Relaxed surfaces of BiNb2O6 (C2/m)

Miller indices refer to the conventional cell with roughly a = 10.2 Å, b = 3.9 Å, c = 7.4 Å, beta = 116.1°. A slab's termination, or an adsorbate's site, needn't be the most stable one. Unless it was free, the lattice is the bulk crystal's, which may come from another functional.

A (001) slab (4 Bi, 8 Nb and 24 O atoms), relaxed in RPBE:
36
Lattice="3.943 0 0 0 10.2262 0 0 0 28.1681" pbc="T T F"
Bi 0.968 0.675 7.464
O 0.011 3.449 8.017
O 1.722 9.009 8.29
O 1.984 6.38 9.525
O 0.1 1.173 9.581
Nb 3.908 3.105 9.714
Nb 1.893 8.161 9.909
O 1.948 3.459 10.162
O 3.849 8.547 10.331
O 3.922 4.879 11.048
O 1.916 9.944 11.319
Nb 1.918 5.289 11.385
Nb 3.898 0.139 11.554
O 1.816 7.053 11.999
O 3.81 1.908 12.114
O 2.024 4.435 13.072
O 3.918 9.477 13.281
Bi 3.652 3.184 14.049
Bi 1.68 8.323 14.113
O 1.948 2.029 14.882
O 0.054 7.071 15.091
O 1.838 9.598 16.05
O 3.788 4.454 16.165
Nb 1.926 1.142 16.609
O 3.888 1.563 16.845
Nb 3.891 6.217 16.779
O 1.951 6.627 17.115
O 1.878 2.96 17.832
O 3.92 8.048 18
Nb 3.865 3.346 18.255
Nb 1.936 8.401 18.448
O 2.073 0.108 18.581
O 0.014 5.127 18.637
O 3.694 2.497 19.872
O 1.983 8.058 20.146
Bi 2.939 0.604 20.698

A (001) slab with H added as an adsorbate (8 Bi, 1 H, 16 Nb and 48 O atoms, net moment 0.7 μB), relaxed in RPBE with the first 54 atoms held:
73
Lattice="7.886 0 0 0 10.2262 0 0 0 28.1681" pbc="T T F"
Bi 0.968 0.675 6.214
Bi 4.911 0.675 6.214
O 0.011 3.449 6.767
O 3.954 3.449 6.767
O 1.722 9.009 7.04
O 5.665 9.009 7.04
O 0.1 1.173 8.331
O 4.043 1.173 8.331
O 1.984 6.38 8.275
O 5.927 6.38 8.275
Nb 3.908 3.105 8.464
Nb 7.851 3.105 8.464
Nb 1.893 8.161 8.659
Nb 5.836 8.161 8.659
O 1.948 3.459 8.912
O 5.891 3.459 8.912
O 3.849 8.547 9.081
O 7.792 8.547 9.081
O 3.922 4.879 9.798
O 7.865 4.879 9.798
Nb 1.918 5.289 10.135
Nb 5.861 5.289 10.135
O 1.916 9.944 10.069
O 5.859 9.944 10.069
Nb 3.898 0.139 10.304
Nb 7.841 0.139 10.304
O 1.816 7.053 10.749
O 5.759 7.053 10.749
O 3.81 1.908 10.864
O 7.753 1.908 10.864
O 2.024 4.435 11.822
O 5.967 4.435 11.822
O 3.918 9.477 12.031
O 7.861 9.477 12.031
Bi 3.652 3.184 12.799
Bi 7.595 3.184 12.799
Bi 1.68 8.323 12.863
Bi 5.623 8.323 12.863
O 1.948 2.029 13.632
O 5.891 2.029 13.632
O 0.054 7.071 13.841
O 3.997 7.071 13.841
O 1.838 9.598 14.8
O 5.781 9.598 14.8
O 3.788 4.454 14.915
O 7.731 4.454 14.915
Nb 1.926 1.142 15.359
Nb 5.869 1.142 15.359
Nb 3.891 6.217 15.529
Nb 7.834 6.217 15.529
O 3.888 1.563 15.595
O 7.831 1.563 15.595
O 1.951 6.627 15.865
O 5.894 6.627 15.865
O 1.901 2.985 16.631
O 5.838 2.972 16.563
O 7.829 8.051 16.735
O 3.937 8.066 16.773
Nb 7.825 3.334 17.006
Nb 3.887 3.354 17.008
Nb 5.876 8.383 17.171
Nb 1.933 8.484 17.218
O 1.918 0.132 17.255
O 6.012 0.122 17.327
O 3.965 5.133 17.383
O 7.873 5.1 17.406
O 7.652 2.453 18.637
O 3.927 2.617 18.688
O 1.896 8.089 18.899
O 5.961 8.167 18.907
Bi 7.007 0.479 19.291
Bi 4.157 1.256 20.342
H 4.923 2.547 21.393

A (001) slab (8 Bi, 16 Nb and 48 O atoms, net moment 0.2 μB), relaxed in RPBE with the first 54 atoms held:
72
Lattice="7.886 0 0 0 10.2262 0 0 0 28.1681" pbc="T T F"
Bi 0.968 0.675 6.214
Bi 4.911 0.675 6.214
O 0.011 3.449 6.767
O 3.954 3.449 6.767
O 1.722 9.009 7.04
O 5.665 9.009 7.04
O 0.1 1.173 8.331
O 4.043 1.173 8.331
O 1.984 6.38 8.275
O 5.927 6.38 8.275
Nb 3.908 3.105 8.464
Nb 7.851 3.105 8.464
Nb 1.893 8.161 8.659
Nb 5.836 8.161 8.659
O 1.948 3.459 8.912
O 5.891 3.459 8.912
O 3.849 8.547 9.081
O 7.792 8.547 9.081
O 3.922 4.879 9.798
O 7.865 4.879 9.798
Nb 1.918 5.289 10.135
Nb 5.861 5.289 10.135
O 1.916 9.944 10.069
O 5.859 9.944 10.069
Nb 3.898 0.139 10.304
Nb 7.841 0.139 10.304
O 1.816 7.053 10.749
O 5.759 7.053 10.749
O 3.81 1.908 10.864
O 7.753 1.908 10.864
O 2.024 4.435 11.822
O 5.967 4.435 11.822
O 3.918 9.477 12.031
O 7.861 9.477 12.031
Bi 3.652 3.184 12.799
Bi 7.595 3.184 12.799
Bi 1.68 8.323 12.863
Bi 5.623 8.323 12.863
O 1.948 2.029 13.632
O 5.891 2.029 13.632
O 0.054 7.071 13.841
O 3.997 7.071 13.841
O 1.838 9.598 14.8
O 5.781 9.598 14.8
O 3.788 4.454 14.915
O 7.731 4.454 14.915
Nb 1.926 1.142 15.359
Nb 5.869 1.142 15.359
Nb 3.891 6.217 15.529
Nb 7.834 6.217 15.529
O 3.888 1.563 15.595
O 7.831 1.563 15.595
O 1.951 6.627 15.865
O 5.894 6.627 15.865
O 5.834 2.986 16.532
O 1.904 2.975 16.628
O 7.851 8.048 16.712
O 3.926 8.065 16.737
Nb 7.824 3.342 17.017
Nb 3.895 3.372 17.034
O 1.959 0.18 17.192
O 6.01 0.165 17.232
Nb 1.946 8.507 17.199
Nb 5.893 8.472 17.187
O 0.013 5.12 17.388
O 3.971 5.163 17.369
O 7.61 2.51 18.633
O 3.953 2.701 18.719
O 1.911 8.125 18.873
O 5.939 8.149 18.887
Bi 6.953 0.723 19.734
Bi 4.214 1.392 20.447

A (001) slab with OH added as an adsorbate (8 Bi, 1 H, 16 Nb and 49 O atoms, net moment 0.7 μB), relaxed in RPBE with the first 54 atoms held:
74
Lattice="7.886 0 0 0 10.2262 0 0 0 28.1681" pbc="T T F"
Bi 0.968 0.675 6.214
Bi 4.911 0.675 6.214
O 0.011 3.449 6.767
O 3.954 3.449 6.767
O 1.722 9.009 7.04
O 5.665 9.009 7.04
O 0.1 1.173 8.331
O 4.043 1.173 8.331
O 1.984 6.38 8.275
O 5.927 6.38 8.275
Nb 3.908 3.105 8.464
Nb 7.851 3.105 8.464
Nb 1.893 8.161 8.659
Nb 5.836 8.161 8.659
O 1.948 3.459 8.912
O 5.891 3.459 8.912
O 3.849 8.547 9.081
O 7.792 8.547 9.081
O 3.922 4.879 9.798
O 7.865 4.879 9.798
Nb 1.918 5.289 10.135
Nb 5.861 5.289 10.135
O 1.916 9.944 10.069
O 5.859 9.944 10.069
Nb 3.898 0.139 10.304
Nb 7.841 0.139 10.304
O 1.816 7.053 10.749
O 5.759 7.053 10.749
O 3.81 1.908 10.864
O 7.753 1.908 10.864
O 2.024 4.435 11.822
O 5.967 4.435 11.822
O 3.918 9.477 12.031
O 7.861 9.477 12.031
Bi 3.652 3.184 12.799
Bi 7.595 3.184 12.799
Bi 1.68 8.323 12.863
Bi 5.623 8.323 12.863
O 1.948 2.029 13.632
O 5.891 2.029 13.632
O 0.054 7.071 13.841
O 3.997 7.071 13.841
O 1.838 9.598 14.8
O 5.781 9.598 14.8
O 3.788 4.454 14.915
O 7.731 4.454 14.915
Nb 1.926 1.142 15.359
Nb 5.869 1.142 15.359
Nb 3.891 6.217 15.529
Nb 7.834 6.217 15.529
O 3.888 1.563 15.595
O 7.831 1.563 15.595
O 1.951 6.627 15.865
O 5.894 6.627 15.865
O 1.896 2.981 16.634
O 5.834 2.973 16.56
O 7.831 8.05 16.748
O 3.939 8.067 16.765
Nb 7.819 3.33 17.013
Nb 3.884 3.353 17.005
Nb 5.877 8.384 17.168
Nb 1.937 8.482 17.218
O 1.947 0.13 17.259
O 6.008 0.122 17.324
O 3.965 5.128 17.386
O 7.869 5.097 17.408
O 7.624 2.455 18.644
O 3.908 2.593 18.683
O 1.932 8.091 18.9
O 5.937 8.183 18.911
Bi 6.976 0.475 19.308
Bi 3.972 1.051 20.181
H 4.992 2.956 21.689
O 4.273 2.317 21.835

A (001) slab with N added as an adsorbate (8 Bi, 1 N, 16 Nb and 48 O atoms, net moment 1 μB), relaxed in RPBE with the first 54 atoms held:
73
Lattice="7.886 0 0 0 10.2262 0 0 0 28.1681" pbc="T T F"
Bi 0.968 0.675 6.214
Bi 4.911 0.675 6.214
O 0.011 3.449 6.767
O 3.954 3.449 6.767
O 1.722 9.009 7.04
O 5.665 9.009 7.04
O 0.1 1.173 8.331
O 4.043 1.173 8.331
O 1.984 6.38 8.275
O 5.927 6.38 8.275
Nb 3.908 3.105 8.464
Nb 7.851 3.105 8.464
Nb 1.893 8.161 8.659
Nb 5.836 8.161 8.659
O 1.948 3.459 8.912
O 5.891 3.459 8.912
O 3.849 8.547 9.081
O 7.792 8.547 9.081
O 3.922 4.879 9.798
O 7.865 4.879 9.798
Nb 1.918 5.289 10.135
Nb 5.861 5.289 10.135
O 1.916 9.944 10.069
O 5.859 9.944 10.069
Nb 3.898 0.139 10.304
Nb 7.841 0.139 10.304
O 1.816 7.053 10.749
O 5.759 7.053 10.749
O 3.81 1.908 10.864
O 7.753 1.908 10.864
O 2.024 4.435 11.822
O 5.967 4.435 11.822
O 3.918 9.477 12.031
O 7.861 9.477 12.031
Bi 3.652 3.184 12.799
Bi 7.595 3.184 12.799
Bi 1.68 8.323 12.863
Bi 5.623 8.323 12.863
O 1.948 2.029 13.632
O 5.891 2.029 13.632
O 0.054 7.071 13.841
O 3.997 7.071 13.841
O 1.838 9.598 14.8
O 5.781 9.598 14.8
O 3.788 4.454 14.915
O 7.731 4.454 14.915
Nb 1.926 1.142 15.359
Nb 5.869 1.142 15.359
Nb 3.891 6.217 15.529
Nb 7.834 6.217 15.529
O 3.888 1.563 15.595
O 7.831 1.563 15.595
O 1.951 6.627 15.865
O 5.894 6.627 15.865
O 1.894 2.953 16.572
O 5.853 2.978 16.602
O 3.9 8.059 16.696
O 7.87 8.063 16.756
Nb 3.892 3.337 17.033
Nb 7.832 3.365 17.025
O 5.874 0.166 17.208
Nb 1.941 8.437 17.178
Nb 5.879 8.502 17.198
O 2.074 0.14 17.296
O 3.954 5.126 17.388
O 0.039 5.159 17.367
O 3.764 2.51 18.643
O 7.823 2.688 18.705
O 2.048 8.121 18.883
O 5.81 8.118 18.874
Bi 3.142 0.476 19.523
N 1.701 1.023 20.847
Bi 7.869 2.141 20.842

A (001) slab with C added as an adsorbate (8 Bi, 1 C, 16 Nb and 48 O atoms, net moment 0.2 μB), relaxed in RPBE with the first 54 atoms held:
73
Lattice="7.886 0 0 0 10.2262 0 0 0 28.1681" pbc="T T F"
Bi 0.968 0.675 6.214
Bi 4.911 0.675 6.214
O 0.011 3.449 6.767
O 3.954 3.449 6.767
O 1.722 9.009 7.04
O 5.665 9.009 7.04
O 0.1 1.173 8.331
O 4.043 1.173 8.331
O 1.984 6.38 8.275
O 5.927 6.38 8.275
Nb 3.908 3.105 8.464
Nb 7.851 3.105 8.464
Nb 1.893 8.161 8.659
Nb 5.836 8.161 8.659
O 1.948 3.459 8.912
O 5.891 3.459 8.912
O 3.849 8.547 9.081
O 7.792 8.547 9.081
O 3.922 4.879 9.798
O 7.865 4.879 9.798
Nb 1.918 5.289 10.135
Nb 5.861 5.289 10.135
O 1.916 9.944 10.069
O 5.859 9.944 10.069
Nb 3.898 0.139 10.304
Nb 7.841 0.139 10.304
O 1.816 7.053 10.749
O 5.759 7.053 10.749
O 3.81 1.908 10.864
O 7.753 1.908 10.864
O 2.024 4.435 11.822
O 5.967 4.435 11.822
O 3.918 9.477 12.031
O 7.861 9.477 12.031
Bi 3.652 3.184 12.799
Bi 7.595 3.184 12.799
Bi 1.68 8.323 12.863
Bi 5.623 8.323 12.863
O 1.948 2.029 13.632
O 5.891 2.029 13.632
O 0.054 7.071 13.841
O 3.997 7.071 13.841
O 1.838 9.598 14.8
O 5.781 9.598 14.8
O 3.788 4.454 14.915
O 7.731 4.454 14.915
Nb 1.926 1.142 15.359
Nb 5.869 1.142 15.359
Nb 3.891 6.217 15.529
Nb 7.834 6.217 15.529
O 3.888 1.563 15.595
O 7.831 1.563 15.595
O 1.951 6.627 15.865
O 5.894 6.627 15.865
O 1.905 2.939 16.591
O 5.848 2.978 16.583
O 3.9 8.059 16.708
O 7.871 8.062 16.754
Nb 3.896 3.336 17.044
Nb 7.826 3.353 17.045
O 5.889 0.173 17.195
Nb 1.941 8.458 17.183
Nb 5.884 8.504 17.198
O 2.052 0.154 17.252
O 3.957 5.128 17.385
O 0.043 5.154 17.369
O 3.832 2.526 18.667
O 7.779 2.667 18.702
O 5.831 8.12 18.872
O 2.028 8.19 18.899
Bi 3.167 0.532 19.562
Bi 0.17 2.428 20.974
C 1.864 1.293 21.054

A (001) slab with O added as an adsorbate (8 Bi, 16 Nb and 49 O atoms, net moment 0.1 μB), relaxed in RPBE with the first 54 atoms held:
73
Lattice="7.886 0 0 0 10.2262 0 0 0 28.1681" pbc="T T F"
Bi 0.968 0.675 6.214
Bi 4.911 0.675 6.214
O 0.011 3.449 6.767
O 3.954 3.449 6.767
O 1.722 9.009 7.04
O 5.665 9.009 7.04
O 0.1 1.173 8.331
O 4.043 1.173 8.331
O 1.984 6.38 8.275
O 5.927 6.38 8.275
Nb 3.908 3.105 8.464
Nb 7.851 3.105 8.464
Nb 1.893 8.161 8.659
Nb 5.836 8.161 8.659
O 1.948 3.459 8.912
O 5.891 3.459 8.912
O 3.849 8.547 9.081
O 7.792 8.547 9.081
O 3.922 4.879 9.798
O 7.865 4.879 9.798
Nb 1.918 5.289 10.135
Nb 5.861 5.289 10.135
O 1.916 9.944 10.069
O 5.859 9.944 10.069
Nb 3.898 0.139 10.304
Nb 7.841 0.139 10.304
O 1.816 7.053 10.749
O 5.759 7.053 10.749
O 3.81 1.908 10.864
O 7.753 1.908 10.864
O 2.024 4.435 11.822
O 5.967 4.435 11.822
O 3.918 9.477 12.031
O 7.861 9.477 12.031
Bi 3.652 3.184 12.799
Bi 7.595 3.184 12.799
Bi 1.68 8.323 12.863
Bi 5.623 8.323 12.863
O 1.948 2.029 13.632
O 5.891 2.029 13.632
O 0.054 7.071 13.841
O 3.997 7.071 13.841
O 1.838 9.598 14.8
O 5.781 9.598 14.8
O 3.788 4.454 14.915
O 7.731 4.454 14.915
Nb 1.926 1.142 15.359
Nb 5.869 1.142 15.359
Nb 3.891 6.217 15.529
Nb 7.834 6.217 15.529
O 3.888 1.563 15.595
O 7.831 1.563 15.595
O 1.951 6.627 15.865
O 5.894 6.627 15.865
O 1.895 2.963 16.589
O 5.834 2.992 16.585
O 3.901 8.056 16.728
O 7.869 8.07 16.768
Nb 3.884 3.336 17.003
Nb 7.82 3.354 16.996
Nb 1.935 8.382 17.172
Nb 5.873 8.469 17.203
O 5.845 0.131 17.287
O 2.118 0.111 17.362
O 0.025 5.131 17.386
O 3.935 5.106 17.4
O 3.774 2.446 18.627
O 7.737 2.513 18.621
O 2.044 8.076 18.881
O 5.842 8.107 18.899
Bi 3.23 0.441 19.3
Bi 7.503 0.665 19.736
O 1.597 0.898 20.466

A (001) slab with CO added as an adsorbate (8 Bi, 1 C, 16 Nb and 49 O atoms, net moment 0.2 μB), relaxed in RPBE with the first 54 atoms held:
74
Lattice="7.886 0 0 0 10.2262 0 0 0 28.1681" pbc="T T F"
Bi 0.968 0.675 6.214
Bi 4.911 0.675 6.214
O 0.011 3.449 6.767
O 3.954 3.449 6.767
O 1.722 9.009 7.04
O 5.665 9.009 7.04
O 0.1 1.173 8.331
O 4.043 1.173 8.331
O 1.984 6.38 8.275
O 5.927 6.38 8.275
Nb 3.908 3.105 8.464
Nb 7.851 3.105 8.464
Nb 1.893 8.161 8.659
Nb 5.836 8.161 8.659
O 1.948 3.459 8.912
O 5.891 3.459 8.912
O 3.849 8.547 9.081
O 7.792 8.547 9.081
O 3.922 4.879 9.798
O 7.865 4.879 9.798
Nb 1.918 5.289 10.135
Nb 5.861 5.289 10.135
O 1.916 9.944 10.069
O 5.859 9.944 10.069
Nb 3.898 0.139 10.304
Nb 7.841 0.139 10.304
O 1.816 7.053 10.749
O 5.759 7.053 10.749
O 3.81 1.908 10.864
O 7.753 1.908 10.864
O 2.024 4.435 11.822
O 5.967 4.435 11.822
O 3.918 9.477 12.031
O 7.861 9.477 12.031
Bi 3.652 3.184 12.799
Bi 7.595 3.184 12.799
Bi 1.68 8.323 12.863
Bi 5.623 8.323 12.863
O 1.948 2.029 13.632
O 5.891 2.029 13.632
O 0.054 7.071 13.841
O 3.997 7.071 13.841
O 1.838 9.598 14.8
O 5.781 9.598 14.8
O 3.788 4.454 14.915
O 7.731 4.454 14.915
Nb 1.926 1.142 15.359
Nb 5.869 1.142 15.359
Nb 3.891 6.217 15.529
Nb 7.834 6.217 15.529
O 3.888 1.563 15.595
O 7.831 1.563 15.595
O 1.951 6.627 15.865
O 5.894 6.627 15.865
O 1.892 2.987 16.531
O 5.848 2.973 16.629
O 3.908 8.047 16.715
O 7.868 8.064 16.737
Nb 3.88 3.341 17.017
Nb 7.838 3.369 17.032
O 2.063 0.164 17.228
O 5.902 0.178 17.194
Nb 1.95 8.474 17.188
Nb 5.889 8.506 17.2
O 3.956 5.119 17.388
O 0.028 5.159 17.37
O 3.667 2.513 18.635
O 0.016 2.689 18.715
O 1.991 8.145 18.887
O 5.857 8.123 18.876
Bi 3.027 0.74 19.76
Bi 0.278 1.39 20.444
C 5.857 5.191 21.391
O 5.724 6.199 21.905

A (001) slab (4 Bi, 8 Nb and 24 O atoms), relaxed in r2SCAN:
36
Lattice="3.8888 0 0 0 10.0841 0 0 0 27.8367" pbc="T T F"
Bi 0.982 0.711 7.469
O 3.882 3.321 8.067
O 1.714 8.912 8.268
O 0.145 1.082 9.53
O 1.928 6.263 9.479
Nb 3.834 3.002 9.761
Nb 1.876 8.041 9.854
O 1.899 3.385 10.174
O 3.81 8.412 10.291
O 3.845 4.77 11.061
O 1.911 9.808 11.204
Nb 1.901 5.223 11.301
Nb 3.835 0.128 11.482
O 3.735 1.928 11.912
O 1.8 7.003 11.898
O 1.946 4.404 13.064
O 0.056 9.418 13.166
Bi 3.636 3.254 13.846
Bi 1.692 8.092 13.979
O 1.999 1.929 14.658
O 0.001 6.944 14.76
O 3.744 4.344 15.926
O 1.791 9.419 15.912
Nb 1.891 1.135 16.342
Nb 3.845 6.124 16.523
O 3.855 1.539 16.619
O 1.901 6.577 16.762
O 1.866 2.935 17.533
O 3.843 7.962 17.65
Nb 3.82 3.306 17.969
Nb 1.889 8.345 18.062
O 2.089 0.181 18.293
O 3.872 5.084 18.345
O 3.658 2.435 19.556
O 1.937 8.025 19.756
Bi 2.926 0.552 20.355

A (11-1) slab (8 Bi, 16 Nb and 48 O atoms), relaxed in r2SCAN:
72
Lattice="8.2308 0 0 2.5184 9.1749 0 0 0 28.3402" pbc="T T F"
Bi 3.045 3.38 7.032
O 7.766 3.036 7.969
O 5.216 7.736 8.01
O 0.49 0.425 8.138
O 5.775 5.143 8.464
Nb 1.199 2.204 8.677
O 2.359 3.831 9.141
O 2.71 6.859 9.101
Nb 6.665 6.922 9.091
O 7.743 8.369 9.125
Nb 3.87 8.319 9.161
O 5.303 2.426 9.333
Nb 6.64 3.724 9.261
O 7.937 5.557 9.615
O 2.334 0.883 9.808
O 8.398 2.874 10.41
Bi 1.819 5.444 10.407
Bi 4.458 0.94 10.554
O 5.561 7.378 10.554
O 6.316 3.946 11.346
O 3.239 8.303 11.277
O 6.659 1.016 11.851
O 3.883 5.554 11.873
O 3.925 2.696 12.165
Nb 7.916 2.896 12.27
Nb 4.893 7.428 12.453
Nb 4.869 4.187 12.647
O 8.975 7.401 12.604
Nb 10.165 8.828 12.602
O 9.021 4.238 12.748
O 5.783 8.978 12.887
O 0.651 1.422 13.032
O 5.992 6.133 13.202
O 3.497 7.714 13.743
O 6.552 3.364 13.776
Bi 2.654 1.568 14.161
Bi 8.163 6.041 14.184
O 4.265 4.245 14.567
O 9.838 9.069 14.6
O 4.825 1.476 15.141
O 1.935 6.187 15.311
O 7.553 7.806 15.455
O 1.797 3.37 15.595
O 1.842 0.207 15.737
Nb 5.948 3.422 15.696
Nb 3.17 7.955 15.742
Nb 5.923 0.181 15.89
Nb 2.901 4.713 16.074
O 6.893 4.913 16.177
O 6.933 2.055 16.471
O 4.157 6.592 16.493
O 4.501 3.664 16.997
O 10.096 8.481 17.067
O 5.256 0.231 17.79
Bi 6.359 6.67 17.791
Bi 0.767 2.165 17.938
O 2.419 4.734 17.933
O 8.483 6.726 18.536
O 2.879 2.052 18.73
O 5.513 5.183 19.011
Nb 4.177 3.885 19.083
O 8.106 0.751 19.243
O 8.458 3.778 19.204
O 5.593 8.414 19.218
Nb 9.465 8.465 19.183
Nb 4.152 0.687 19.252
Nb 9.618 5.405 19.666
O 5.042 2.466 19.879
O 2.097 7.184 20.206
O 8.119 9.047 20.334
O 3.05 4.573 20.375
Bi 7.771 4.23 21.313

A (201) slab (8 Bi, 16 Nb and 48 O atoms), relaxed in r2SCAN:
72
Lattice="3.8888 0 0 0 20.9706 0 0 0 27.7606" pbc="T T F"
O 1.84 7.159 7.361
O 3.785 17.645 7.361
O 1.722 1.678 8.441
O 3.666 12.163 8.44
Bi 1.414 3.89 8.73
Bi 3.358 14.374 8.73
Nb 1.842 7.813 8.937
O 1.829 10.039 8.948
Nb 3.786 18.298 8.937
O 3.774 20.525 8.948
O 3.788 8.431 9.055
O 1.844 18.917 9.055
Nb 1.834 0.066 9.25
Nb 3.778 10.551 9.249
O 1.845 6.216 9.986
O 3.79 16.702 9.986
O 0.408 3.401 10.605
O 2.352 13.886 10.605
O 1.826 0.412 11.02
O 3.77 10.897 11.02
O 2.081 8.362 11.436
O 0.137 18.847 11.437
Nb 2.063 6.601 12.02
Nb 0.119 17.087 12.019
O 0.127 6.093 12.244
O 2.072 16.579 12.243
Nb 0.183 3.875 12.347
Nb 2.128 14.36 12.347
O 2.134 4.423 12.39
O 0.19 14.908 12.39
Bi 2.153 10.344 12.612
Bi 0.208 20.83 12.613
O 0.2 2.204 13.186
O 2.145 12.689 13.186
O 0.058 9.923 13.791
O 2.003 20.407 13.791
O 2.003 7.118 13.947
O 0.058 17.602 13.947
O 0.2 4.351 14.553
O 2.145 14.836 14.553
Bi 0.208 6.695 15.126
Bi 2.153 17.181 15.126
O 2.134 2.132 15.348
O 0.19 12.617 15.349
Nb 0.183 2.68 15.391
Nb 2.128 13.165 15.391
O 0.127 0.461 15.495
O 2.072 10.946 15.495
Nb 0.119 10.438 15.719
Nb 2.063 20.924 15.719
O 0.137 8.678 16.302
O 2.081 19.163 16.302
O 1.826 6.143 16.718
O 3.77 16.628 16.719
O 0.408 3.153 17.134
O 2.352 13.639 17.134
O 1.845 0.339 17.753
O 3.79 10.823 17.753
Nb 1.834 6.488 18.489
Nb 3.778 16.974 18.489
O 1.844 8.608 18.683
O 3.788 19.094 18.684
O 3.774 7 18.79
Nb 3.786 9.227 18.801
O 1.829 17.486 18.791
Nb 1.842 19.712 18.801
Bi 1.414 2.665 19.009
Bi 3.358 13.151 19.009
O 1.722 4.876 19.298
O 3.666 15.362 19.298
O 3.785 9.88 20.378
O 1.84 20.366 20.378

A (111) slab (8 Bi, 16 Nb and 48 O atoms), relaxed in r2SCAN with the first 34 atoms held:
72
Lattice="8.2308 0 0 -2.0378 10.614 0 0 0 27.8119" pbc="T T F"
Nb 2.114 3.047 11.569
O 6.129 3.253 11.631
Nb 1.095 8.354 11.569
O 5.11 8.56 11.631
O 3.818 1.722 11.833
O 1.061 4.576 11.836
O 2.799 7.029 11.833
O 0.042 9.883 11.836
O 1.557 1.808 13.048
O 3.295 4.261 13.046
O 0.538 7.115 13.048
O 2.276 9.568 13.046
O 7.476 0.277 13.251
Nb 3.26 0.483 13.313
O 6.458 5.584 13.251
Nb 2.242 5.79 13.313
Bi 5.375 3.53 13.906
Bi 4.356 8.837 13.906
Nb 0.277 1.269 14.499
Nb -0.742 6.576 14.499
O 4.292 1.475 14.561
O 3.273 6.782 14.561
O 7.454 2.798 14.766
O 0.961 5.251 14.764
O 6.435 8.105 14.766
O -0.058 10.558 14.764
O 7.951 0.03 15.979
O 1.458 2.483 15.976
O 6.932 5.337 15.979
O 0.439 7.79 15.976
O 4.62 3.806 16.181
Nb 0.404 4.012 16.243
O 3.601 9.113 16.181
Nb -0.615 9.319 16.243
O 4.251 5.032 6.994
O 3.232 10.339 6.994
Bi 2.191 0.333 7.964
Bi 1.172 5.64 7.964
Nb 4.016 5.022 8.681
Nb 2.998 10.329 8.681
O 3.873 1.325 9.04
O 5.684 3.81 9.048
O 2.854 6.632 9.04
O 4.665 9.117 9.048
O 6.286 1.026 9.71
O 5.267 6.333 9.71
Nb 5.167 2.489 10.247
O 3.4 3.686 10.236
Nb 4.148 7.796 10.247
O 2.381 8.993 10.236
Bi 0.221 0.035 10.354
Bi -0.798 5.341 10.354
O 0.994 2.122 10.5
O -0.025 7.429 10.5
Bi 3.593 1.801 16.779
Bi 2.574 7.108 16.779
O 1.564 4.991 17.217
O 0.546 10.298 17.217
Nb 5.626 4.713 17.565
Nb 4.607 10.02 17.565
O 7.42 3.438 17.689
O 6.401 8.745 17.689
O 5.399 0.863 17.841
O 4.381 6.171 17.84
O 7.751 0.614 18.66
O 5.073 3.397 18.749
O 6.732 5.92 18.661
O 4.055 8.704 18.749
Nb 6.686 2.138 19.026
Nb 5.667 7.445 19.026
O 6.899 2.372 20.691
O 5.882 7.68 20.692

A (100) slab (8 Bi, 16 Nb and 48 O atoms, net moment 0.1 μB), relaxed in r2SCAN with the first 40 atoms held:
72
Lattice="7.2542 0 0 0 7.7775 0 0 0 32.751" pbc="T T F"
O 5.217 0 11.748
O 5.217 3.889 11.748
Bi 2.857 0 11.928
Bi 2.857 3.889 11.928
O 0.498 0 12.107
O 0.498 3.889 12.107
O 3.044 1.944 13.344
O 3.044 5.833 13.344
Nb 6.557 0 13.552
Nb 6.557 3.889 13.552
O 6.147 1.944 13.845
O 6.147 5.833 13.845
O 4.624 0 14.548
O 4.624 3.889 14.548
Nb 4.214 1.944 14.84
Nb 4.214 5.833 14.84
O 0.473 0 15.048
O 0.473 3.889 15.048
O 3.018 1.944 16.286
O 3.018 5.833 16.286
Bi 0.659 1.944 16.465
Bi 0.659 5.833 16.465
O 5.554 1.944 16.644
O 5.554 5.833 16.644
O 0.845 0 17.882
O 0.845 3.889 17.882
Nb 4.358 1.944 18.09
Nb 4.358 5.833 18.09
O 3.948 0 18.382
O 3.948 3.889 18.382
O 2.426 1.944 19.086
O 2.426 5.833 19.086
Nb 2.015 0 19.378
Nb 2.015 3.889 19.378
O 5.528 1.944 19.586
O 5.528 5.833 19.586
O 0.82 0 20.824
O 0.82 3.889 20.824
Bi 5.715 0 21.003
Bi 5.715 3.889 21.003
Bi 3.787 1.362 5.768
Bi 3.787 6.416 5.768
O 2.134 1.892 7.481
O 2.134 5.885 7.481
O 4.877 0 8.988
O 4.894 3.889 8.956
Nb 1.429 1.945 9.093
Nb 1.429 5.833 9.093
O 0.887 0 9.205
O 0.886 3.889 9.166
O 6.744 1.946 9.92
O 6.744 5.832 9.92
Nb 6.169 0 10.116
Nb 6.165 3.889 10.106
O 2.689 1.949 10.448
O 2.689 5.828 10.448
O 3.382 0 20.98
O 3.382 3.889 20.98
O 6.015 1.944 22.352
O 6.015 5.833 22.352
Nb 2.538 0 22.741
Nb 2.538 3.889 22.741
O 2.029 1.944 22.917
O 2.029 5.833 22.917
O 0.631 0 23.708
O 3.977 0 23.665
O 0.631 3.889 23.708
O 3.977 3.889 23.665
Nb 0.012 1.944 23.796
Nb 0.012 5.833 23.796
O 6.54 1.944 25.322
O 6.54 5.833 25.322
